Relaxed crystal structures

Ba3ZnRuIrO9 (P-3m1), relaxed in r2SCAN+rVV10:
{"group": "P-3m1", "cell": {"a": 5.754, "c": 14.171}, "sites": [["Ba", "2c", 0, 0, 0.249], ["Ba", "2d", "1/3", "2/3", 0.0881], ["Ba", "2d", "1/3", "2/3", 0.4105], ["Zn", "1a", 0, 0, 0], ["Zn", "1b", 0, 0, 0.5], ["Ru", "2d", "1/3", "2/3", 0.6536], ["Ir", "2d", "1/3", "2/3", 0.8441], ["O", "6i", 0.1713, 0.8287, 0.5834], ["O", "6i", 0.1703, 0.8297, 0.9173], ["O", "6i", 0.4854, 0.5146, 0.7496]]}

KBa6TiRu4O18 (P-3m1), relaxed in r2SCAN+rVV10:
{"group": "P-3m1", "cell": {"a": 5.75, "c": 15.231}, "sites": [["Ba", "2c", 0, 0, 0.2363], ["Ba", "2d", "1/3", "2/3", 0.0854], ["Ba", "2d", "1/3", "2/3", 0.3727], ["Ti", "1a", 0, 0, 0], ["K", "1b", 0, 0, 0.5], ["Ru", "2d", "1/3", "2/3", 0.6808], ["Ru", "2d", "1/3", "2/3", 0.8577], ["O", "6i", 0.174, 0.826, 0.6194], ["O", "6i", 0.1653, 0.8347, 0.9275], ["O", "6i", 0.4868, 0.5132, 0.7746]]}

CsBa6TiRu4O18 (P-3m1), relaxed in r2SCAN+rVV10:
{"group": "P-3m1", "cell": {"a": 5.741, "c": 16.348}, "sites": [["Ba", "2c", 0, 0, 0.2207], ["Ba", "2d", "1/3", "2/3", 0.079], ["Ba", "2d", "1/3", "2/3", 0.3395], ["Ti", "1a", 0, 0, 0], ["Cs", "1b", 0, 0, 0.5], ["Ru", "2d", "1/3", "2/3", 0.7006], ["Ru", "2d", "1/3", "2/3", 0.8671], ["O", "6i", 0.1727, 0.8273, 0.6447], ["O", "6i", 0.1653, 0.8347, 0.9324], ["O", "6i", 0.4868, 0.5132, 0.7897]]}

CsTi18Ru2Bi8O (P-3m1), relaxed in r2SCAN+rVV10:
{"group": "P-3m1", "cell": {"a": 5.835, "c": 21.384}, "sites": [["O", "1a", 0, 0, 0], ["Cs", "1b", 0, 0, 0.5], ["Ru", "2d", "1/3", "2/3", 0.0623], ["Ti", "6i", 0.8288, 0.1712, 0.0527], ["Bi", "2d", "1/3", "2/3", 0.8326], ["Ti", "6i", 0.169, 0.831, 0.1588], ["Bi", "2c", 0, 0, 0.2782], ["Ti", "6i", 0.4963, 0.5037, 0.278], ["Bi", "2d", "1/3", "2/3", 0.3933], ["Bi", "2d", "1/3", "2/3", 0.6089]]}

TlBa6TiRu4O18 (P-3m1), relaxed in r2SCAN+rVV10:
{"group": "P-3m1", "cell": {"a": 5.74, "c": 15.501}, "sites": [["Ba", "2c", 0, 0, 0.2315], ["Ba", "2d", "1/3", "2/3", 0.0839], ["Ba", "2d", "1/3", "2/3", 0.3654], ["Ti", "1a", 0, 0, 0], ["Tl", "1b", 0, 0, 0.5], ["Ru", "2d", "1/3", "2/3", 0.6854], ["Ru", "2d", "1/3", "2/3", 0.8599], ["O", "6i", 0.172, 0.828, 0.6264], ["O", "6i", 0.1653, 0.8347, 0.9287], ["O", "6i", 0.4868, 0.5132, 0.778]]}

TlBa6Ru4NbO18 (P-3m1), relaxed in r2SCAN+rVV10:
{"group": "P-3m1", "cell": {"a": 5.77, "c": 15.539}, "sites": [["Ba", "2c", 0, 0, 0.236], ["Ba", "2d", "1/3", "2/3", 0.0886], ["Ba", "2d", "1/3", "2/3", 0.3666], ["Nb", "1a", 0, 0, 0], ["Tl", "1b", 0, 0, 0.5], ["Ru", "2d", "1/3", "2/3", 0.6848], ["Ru", "2d", "1/3", "2/3", 0.8576], ["O", "6i", 0.1727, 0.8273, 0.6255], ["O", "6i", 0.1654, 0.8346, 0.9281], ["O", "6i", 0.4873, 0.5127, 0.7765]]}

TlBa6Ru2Nb3O18 (P-3m1), relaxed in r2SCAN+rVV10:
{"group": "P-3m1", "cell": {"a": 5.767, "c": 15.456}, "sites": [["Ba", "2c", 0, 0, 0.2315], ["Ba", "2d", "1/3", "2/3", 0.0783], ["Ba", "2d", "1/3", "2/3", 0.6269], ["Nb", "1a", 0, 0, 0], ["Tl", "1b", 0, 0, 0.5], ["Nb", "2d", "1/3", "2/3", 0.3096], ["Ru", "2d", "1/3", "2/3", 0.8518], ["O", "6i", 0.1718, 0.8282, 0.3688], ["O", "6i", 0.1652, 0.8348, 0.9266], ["O", "6i", 0.5042, 0.4958, 0.2212]]}

CsBa4Sr2TiRu4O18 (P-3m1), relaxed in r2SCAN+rVV10:
{"group": "P-3m1", "cell": {"a": 5.691, "c": 16.286}, "sites": [["Sr", "2c", 0, 0, 0.2251], ["Ba", "2d", "1/3", "2/3", 0.0799], ["Ba", "2d", "1/3", "2/3", 0.3397], ["Ti", "1a", 0, 0, 0], ["Cs", "1b", 0, 0, 0.5], ["Ru", "2d", "1/3", "2/3", 0.7022], ["Ru", "2d", "1/3", "2/3", 0.867], ["O", "6i", 0.1698, 0.8302, 0.6473], ["O", "6i", 0.1647, 0.8353, 0.9315], ["O", "6i", 0.489, 0.511, 0.7896]]}

CsBa6Ti3Ru2O18 (P-3m1), relaxed in r2SCAN+rVV10:
{"group": "P-3m1", "cell": {"a": 5.748, "c": 16.235}, "sites": [["Ba", "2c", 0, 0, 0.2188], ["Ba", "2d", "1/3", "2/3", 0.0817], ["Ba", "2d", "1/3", "2/3", 0.337], ["Ti", "1a", 0, 0, 0], ["Cs", "1b", 0, 0, 0.5], ["Ru", "2d", "1/3", "2/3", 0.7002], ["Ti", "2d", "1/3", "2/3", 0.8694], ["O", "6i", 0.1732, 0.8268, 0.6447], ["O", "6i", 0.1657, 0.8343, 0.9315], ["O", "6i", 0.4847, 0.5153, 0.7878]]}

CsBa6Ru2Ir3O18 (C2/m), relaxed in r2SCAN+rVV10:
{"group": "C2/m", "cell": {"a": 10.015, "b": 5.735, "c": 16.449, "beta": 90.48}, "sites": [["Cs", "2a", 0, 0, 0], ["Ba", "4i", 0.0003, 0, 0.7234], ["Ba", "4i", 0.3324, 0, 0.8392], ["Ba", "4i", 0.3377, 0, 0.5817], ["Ru", "4i", 0.3365, 0, 0.1988], ["Ir", "2c", 0, 0, 0.5], ["Ir", "4i", 0.3301, 0, 0.3671], ["O", "4i", 0.1422, 0, 0.4155], ["O", "4i", 0.1759, 0, 0.1433], ["O", "4i", 0.487, 0, 0.2912], ["O", "8j", 0.0831, 0.2591, 0.8561], ["O", "8j", 0.099, 0.2455, 0.5594], ["O", "8j", 0.2397, 0.2705, 0.7124]]}

CsBa6Ru5O18 (P-3m1), relaxed in r2SCAN+rVV10:
{"group": "P-3m1", "cell": {"a": 5.755, "c": 16.345}, "sites": [["Cs", "1a", 0, 0, 0], ["Ba", "2c", 0, 0, 0.2795], ["Ba", "2d", "1/3", "2/3", 0.1604], ["Ba", "2d", "1/3", "2/3", 0.4211], ["Ru", "1b", 0, 0, 0.5], ["Ru", "2d", "1/3", "2/3", 0.6336], ["Ru", "2d", "1/3", "2/3", 0.8], ["O", "6i", 0.1657, 0.8343, 0.5682], ["O", "6i", 0.1726, 0.8274, 0.8555], ["O", "6i", 0.4865, 0.5135, 0.7105]]}

CsBa6TiRu4O18 (P-3m1), relaxed in PBEsol:
{"group": "P-3m1", "cell": {"a": 5.716, "c": 16.146}, "sites": [["Ba", "2c", 0, 0, 0.2204], ["Ba", "2d", "1/3", "2/3", 0.0777], ["Ba", "2d", "1/3", "2/3", 0.3386], ["Ti", "1a", 0, 0, 0], ["Cs", "1b", 0, 0, 0.5], ["Ru", "2d", "1/3", "2/3", 0.7055], ["Ru", "2d", "1/3", "2/3", 0.8643], ["O", "6i", 0.1741, 0.8259, 0.6459], ["O", "6i", 0.1657, 0.8343, 0.9316], ["O", "6i", 0.4917, 0.5083, 0.7889]]}

CsBa6Ru3Os2O18 (P-3m1), relaxed in PBEsol:
{"group": "P-3m1", "cell": {"a": 5.734, "c": 16.148}, "sites": [["Ba", "2c", 0, 0, 0.2167], ["Ba", "2d", "1/3", "2/3", 0.0764], ["Ba", "2d", "1/3", "2/3", 0.3393], ["Ru", "1a", 0, 0, 0], ["Cs", "1b", 0, 0, 0.5], ["Os", "2d", "1/3", "2/3", 0.7068], ["Ru", "2d", "1/3", "2/3", 0.8637], ["O", "6i", 0.1749, 0.8251, 0.6457], ["O", "6i", 0.1637, 0.8363, 0.9304], ["O", "6i", 0.4924, 0.5076, 0.7869]]}

CsBa6HfRu4O18 (P-3m1), relaxed in r2SCAN+rVV10:
{"group": "P-3m1", "cell": {"a": 5.797, "c": 16.395}, "sites": [["Ba", "2c", 0, 0, 0.2258], ["Ba", "2d", "1/3", "2/3", 0.083], ["Ba", "2d", "1/3", "2/3", 0.3408], ["Hf", "1a", 0, 0, 0], ["Cs", "1b", 0, 0, 0.5], ["Ru", "2d", "1/3", "2/3", 0.6989], ["Ru", "2d", "1/3", "2/3", 0.8625], ["O", "6i", 0.1739, 0.8261, 0.6431], ["O", "6i", 0.17, 0.83, 0.9289], ["O", "6i", 0.4876, 0.5124, 0.7864]]}

CsBa6HfRu4O18 (R3m), relaxed in r2SCAN+rVV10:
{"group": "R3m", "cell": {"a": 5.8, "c": 48.996}, "sites": [["Cs", "3a", 0, 0, 0.6663], ["Ba", "3a", 0, 0, 0.0525], ["Ba", "3a", 0, 0, 0.7605], ["Ba", "3a", 0, 0, 0.1412], ["Ba", "3a", 0, 0, 0.8576], ["Ba", "3a", 0, 0, 0.5778], ["Ba", "3a", 0, 0, 0.2868], ["Ru", "3a", 0, 0, 0.3987], ["Ru", "3a", 0, 0, 0.4529], ["Ru", "3a", 0, 0, 0.5039], ["Ru", "3a", 0, 0, 0.9329], ["Hf", "3a", 0, 0, 0.2173], ["O", "9b", 0.4935, 0.5065, 0.0473], ["O", "9b", 0.1777, 0.8223, 0.0951], ["O", "9b", 0.4904, 0.5096, 0.1445], ["O", "9b", 0.1693, 0.8307, 0.1914], ["O", "9b", 0.8327, 0.1673, 0.2401], ["O", "9b", 0.5101, 0.4899, 0.2863]]}

CsBa6HfRu4O18 (P3m1), relaxed in r2SCAN+rVV10:
{"group": "P3m1", "cell": {"a": 5.867, "c": 15.36}, "sites": [["Hf", "1a", 0, 0, -0.002], ["Ba", "1a", 0, 0, 0.2426], ["Ba", "1a", 0, 0, 0.7633], ["Ba", "1a", 0, 0, 0.4992], ["Ba", "1b", "1/3", "2/3", 0.0891], ["Ba", "1c", "2/3", "1/3", 0.9115], ["Cs", "1b", "1/3", "2/3", 0.4051], ["Ba", "1c", "2/3", "1/3", 0.6414], ["Ru", "1b", "1/3", "2/3", 0.6832], ["Ru", "1b", "1/3", "2/3", 0.8526], ["Ru", "1c", "2/3", "1/3", 0.319], ["Ru", "1c", "2/3", "1/3", 0.143], ["O", "3d", 0.1756, 0.8244, 0.6199], ["O", "3d", 0.169, 0.831, 0.9221], ["O", "3d", 0.4895, 0.5105, 0.7723], ["O", "3d", 0.823, 0.177, 0.3794], ["O", "3d", 0.8299, 0.1701, 0.0722], ["O", "3d", 0.5189, 0.4811, 0.2228]]}

CsBa6ScRu4O18 (P3m1), relaxed in r2SCAN+rVV10:
{"group": "P3m1", "cell": {"a": 5.856, "c": 15.407}, "sites": [["Sc", "1a", 0, 0, 0.0029], ["Ba", "1a", 0, 0, 0.2412], ["Ba", "1a", 0, 0, 0.7673], ["Ba", "1a", 0, 0, 0.4962], ["Ba", "1b", "1/3", "2/3", 0.0919], ["Ba", "1c", "2/3", "1/3", 0.9183], ["Cs", "1b", "1/3", "2/3", 0.3986], ["Ba", "1c", "2/3", "1/3", 0.6421], ["Ru", "1b", "1/3", "2/3", 0.6808], ["Ru", "1b", "1/3", "2/3", 0.8571], ["Ru", "1c", "2/3", "1/3", 0.3185], ["Ru", "1c", "2/3", "1/3", 0.1425], ["O", "3d", 0.1749, 0.8251, 0.6199], ["O", "3d", 0.1723, 0.8277, 0.9213], ["O", "3d", 0.4848, 0.5152, 0.7717], ["O", "3d", 0.8231, 0.1769, 0.3794], ["O", "3d", 0.8278, 0.1722, 0.0723], ["O", "3d", 0.5186, 0.4814, 0.2235]]}

CsBa6ScRu4O18 (P-3m1), relaxed in r2SCAN+rVV10:
{"group": "P-3m1", "cell": {"a": 5.792, "c": 16.376}, "sites": [["Ba", "2c", 0, 0, 0.2234], ["Ba", "2d", "1/3", "2/3", 0.0803], ["Ba", "2d", "1/3", "2/3", 0.3405], ["Sc", "1a", 0, 0, 0], ["Cs", "1b", 0, 0, 0.5], ["Ru", "2d", "1/3", "2/3", 0.6987], ["Ru", "2d", "1/3", "2/3", 0.8641], ["O", "6i", 0.1736, 0.8264, 0.6433], ["O", "6i", 0.1722, 0.8278, 0.9284], ["O", "6i", 0.4869, 0.5131, 0.787]]}

CsBa6TiRu4O18 (P3m1), relaxed in r2SCAN+rVV10:
{"group": "P3m1", "cell": {"a": 5.805, "c": 15.359}, "sites": [["Ti", "1a", 0, 0, -0.0001], ["Ba", "1a", 0, 0, 0.2385], ["Ba", "1a", 0, 0, 0.77], ["Ba", "1a", 0, 0, 0.498], ["Ba", "1b", "1/3", "2/3", 0.0871], ["Ba", "1c", "2/3", "1/3", 0.9166], ["Cs", "1b", "1/3", "2/3", 0.4038], ["Ba", "1c", "2/3", "1/3", 0.644], ["Ru", "1b", "1/3", "2/3", 0.6844], ["Ru", "1b", "1/3", "2/3", 0.8597], ["Ru", "1c", "2/3", "1/3", 0.3173], ["Ru", "1c", "2/3", "1/3", 0.1397], ["O", "3d", 0.1746, 0.8254, 0.6216], ["O", "3d", 0.1643, 0.8357, 0.9276], ["O", "3d", 0.4863, 0.5137, 0.7749], ["O", "3d", 0.8241, 0.1759, 0.3781], ["O", "3d", 0.8346, 0.1654, 0.0701], ["O", "3d", 0.5188, 0.4812, 0.2207]]}
